Relaxed structures from a DFT study of Cu (Fm-3m); in shear on (110) along [001]

They can include metastable forms, forms that only their symmetry keeps from distorting, and reference structures, such as a clean host or a free molecule. Many lattices were held, and may come from another functional.

The crystal (Cu), relaxed in r2SCAN with its shear strain held at 1.4% and its other strains free:
{"group": "C2/m", "cell": {"a": 4.348, "b": 2.527, "c": 2.527, "beta": 124.73}, "sites": [["Cu", "2a", 0, 0, 0]]}

The crystal (Cu), relaxed in r2SCAN with its shear strain held at 3.5% and its other strains free:
{"group": "C2/m", "cell": {"a": 4.307, "b": 2.528, "c": 2.528, "beta": 123.91}, "sites": [["Cu", "2a", 0, 0, 0]]}

The crystal (Cu), relaxed in r2SCAN with its shear strain held at 7% and its other strains free:
{"group": "C2/m", "cell": {"a": 4.243, "b": 2.53, "c": 2.531, "beta": 122.51}, "sites": [["Cu", "2a", 0, 0, 0]]}

The crystal (Cu), relaxed in r2SCAN with its shear strain held at 10.5% and its other strains free:
{"group": "C2/m", "cell": {"a": 4.182, "b": 2.536, "c": 2.535, "beta": 121.07}, "sites": [["Cu", "2a", 0, 0, 0]]}

The crystal (Cu), relaxed in r2SCAN with its shear strain held at 14% and its other strains free:
{"group": "C2/m", "cell": {"a": 4.126, "b": 2.545, "c": 2.541, "beta": 119.58}, "sites": [["Cu", "2a", 0, 0, 0]]}

The crystal (Cu), relaxed in r2SCAN with its shear strain held at 17.5% and its other strains free:
{"group": "C2/m", "cell": {"a": 4.077, "b": 2.554, "c": 2.547, "beta": 117.97}, "sites": [["Cu", "2a", 0, 0, 0]]}

The crystal (Cu), relaxed in r2SCAN with its shear strain held at 21% and its other strains free:
{"group": "C2/m", "cell": {"a": 4.041, "b": 2.556, "c": 2.549, "beta": 116.08}, "sites": [["Cu", "2a", 0, 0, 0]]}

The crystal (Cu), relaxed in r2SCAN with its shear strain held at 24.5% and its other strains free:
{"group": "C2/m", "cell": {"a": 4.014, "b": 2.557, "c": 2.549, "beta": 113.97}, "sites": [["Cu", "2a", 0, 0, 0]]}

The crystal (Cu), relaxed in r2SCAN with its shear strain held at 31.5% and its other strains free:
{"group": "C2/m", "cell": {"a": 4.021, "b": 2.535, "c": 2.52, "beta": 108.06}, "sites": [["Cu", "2a", 0, 0, 0]]}

The crystal (Cu), relaxed in r2SCAN with its shear strain held at 29.75% and its other strains free:
{"group": "C2/m", "cell": {"a": 4.013, "b": 2.543, "c": 2.53, "beta": 109.73}, "sites": [["Cu", "2a", 0, 0, 0]]}

The crystal (Cu), relaxed in r2SCAN with its shear strain held at 28% and its other strains free:
{"group": "C2/m", "cell": {"a": 4.007, "b": 2.551, "c": 2.539, "beta": 111.3}, "sites": [["Cu", "2a", 0, 0, 0]]}

The crystal (Cu), relaxed in r2SCAN with its shear strain held at 26.39% and its other strains free:
{"group": "C2/m", "cell": {"a": 4.009, "b": 2.554, "c": 2.544, "beta": 112.57}, "sites": [["Cu", "2a", 0, 0, 0]]}

The crystal (Cu), relaxed in PBEsol with its shear strain held at 1.4% and its other strains free:
{"group": "C2/m", "cell": {"a": 4.336, "b": 2.52, "c": 2.52, "beta": 124.73}, "sites": [["Cu", "2a", 0, 0, 0]]}

The crystal (Cu), relaxed in PBEsol with its shear strain held at 3.5% and its other strains free:
{"group": "C2/m", "cell": {"a": 4.294, "b": 2.521, "c": 2.52, "beta": 123.91}, "sites": [["Cu", "2a", 0, 0, 0]]}

The crystal (Cu), relaxed in PBEsol with its shear strain held at 7% and its other strains free:
{"group": "C2/m", "cell": {"a": 4.23, "b": 2.523, "c": 2.523, "beta": 122.5}, "sites": [["Cu", "2a", 0, 0, 0]]}

The crystal (Cu), relaxed in PBEsol with its shear strain held at 10.5% and its other strains free:
{"group": "C2/m", "cell": {"a": 4.171, "b": 2.528, "c": 2.527, "beta": 121.04}, "sites": [["Cu", "2a", 0, 0, 0]]}

The crystal (Cu), relaxed in PBEsol with its shear strain held at 14% and its other strains free:
{"group": "C2/m", "cell": {"a": 4.116, "b": 2.535, "c": 2.532, "beta": 119.53}, "sites": [["Cu", "2a", 0, 0, 0]]}

The crystal (Cu), relaxed in PBEsol with its shear strain held at 17.5% and its other strains free:
{"group": "C2/m", "cell": {"a": 4.068, "b": 2.543, "c": 2.536, "beta": 117.86}, "sites": [["Cu", "2a", 0, 0, 0]]}

The crystal (Cu), relaxed in PBEsol with its shear strain held at 21% and its other strains free:
{"group": "C2/m", "cell": {"a": 4.032, "b": 2.546, "c": 2.537, "beta": 115.94}, "sites": [["Cu", "2a", 0, 0, 0]]}

The crystal (Cu), relaxed in PBEsol with its shear strain held at 24.5% and its other strains free:
{"group": "C2/m", "cell": {"a": 4.005, "b": 2.547, "c": 2.537, "beta": 113.82}, "sites": [["Cu", "2a", 0, 0, 0]]}

The crystal (Cu), relaxed in PBEsol with its shear strain held at 31.5% and its other strains free:
{"group": "C2/m", "cell": {"a": 3.999, "b": 2.53, "c": 2.514, "beta": 108.23}, "sites": [["Cu", "2a", 0, 0, 0]]}

The crystal (Cu), relaxed in PBEsol with its shear strain held at 29.75% and its other strains free:
{"group": "C2/m", "cell": {"a": 3.995, "b": 2.537, "c": 2.522, "beta": 109.79}, "sites": [["Cu", "2a", 0, 0, 0]]}

The crystal (Cu), relaxed in PBEsol with its shear strain held at 28% and its other strains free:
{"group": "C2/m", "cell": {"a": 3.995, "b": 2.541, "c": 2.528, "beta": 111.23}, "sites": [["Cu", "2a", 0, 0, 0]]}

The crystal (Cu), relaxed in RPBE with its shear strain held at 1.4% and its other strains free:
{"group": "C2/m", "cell": {"a": 4.469, "b": 2.597, "c": 2.598, "beta": 124.73}, "sites": [["Cu", "2a", 0, 0, 0]]}

The crystal (Cu), relaxed in RPBE with its shear strain held at 3.5% and its other strains free:
{"group": "C2/m", "cell": {"a": 4.427, "b": 2.599, "c": 2.598, "beta": 123.91}, "sites": [["Cu", "2a", 0, 0, 0]]}

The crystal (Cu), relaxed in RPBE with its shear strain held at 7% and its other strains free:
{"group": "C2/m", "cell": {"a": 4.361, "b": 2.601, "c": 2.601, "beta": 122.49}, "sites": [["Cu", "2a", 0, 0, 0]]}

The crystal (Cu), relaxed in RPBE with its shear strain held at 10.5% and its other strains free:
{"group": "C2/m", "cell": {"a": 4.3, "b": 2.607, "c": 2.606, "beta": 121.06}, "sites": [["Cu", "2a", 0, 0, 0]]}

The crystal (Cu), relaxed in RPBE with its shear strain held at 14% and its other strains free:
{"group": "C2/m", "cell": {"a": 4.244, "b": 2.615, "c": 2.611, "beta": 119.52}, "sites": [["Cu", "2a", 0, 0, 0]]}

The crystal (Cu), relaxed in RPBE with its shear strain held at 17.5% and its other strains free:
{"group": "C2/m", "cell": {"a": 4.198, "b": 2.62, "c": 2.614, "beta": 117.81}, "sites": [["Cu", "2a", 0, 0, 0]]}

The crystal (Cu), relaxed in RPBE with its shear strain held at 21% and its other strains free:
{"group": "C2/m", "cell": {"a": 4.159, "b": 2.625, "c": 2.619, "beta": 115.99}, "sites": [["Cu", "2a", 0, 0, 0]]}

The crystal (Cu), relaxed in RPBE with its shear strain held at 24.5% and its other strains free:
{"group": "C2/m", "cell": {"a": 4.129, "b": 2.627, "c": 2.621, "beta": 113.97}, "sites": [["Cu", "2a", 0, 0, 0]]}

The crystal (Cu), relaxed in RPBE with its shear strain held at 31.5% and its other strains free:
{"group": "C2/m", "cell": {"a": 4.128, "b": 2.608, "c": 2.6, "beta": 108.37}, "sites": [["Cu", "2a", 0, 0, 0]]}

The crystal (Cu), relaxed in RPBE with its shear strain held at 29.75% and its other strains free:
{"group": "C2/m", "cell": {"a": 4.122, "b": 2.616, "c": 2.608, "beta": 109.94}, "sites": [["Cu", "2a", 0, 0, 0]]}

The crystal (Cu), relaxed in RPBE with its shear strain held at 28% and its other strains free:
{"group": "C2/m", "cell": {"a": 4.121, "b": 2.621, "c": 2.614, "beta": 111.38}, "sites": [["Cu", "2a", 0, 0, 0]]}

The crystal (Cu), relaxed in RPBE with its shear strain held at 26.76% and its other strains free:
{"group": "C2/m", "cell": {"a": 4.123, "b": 2.623, "c": 2.617, "beta": 112.32}, "sites": [["Cu", "2a", 0, 0, 0]]}
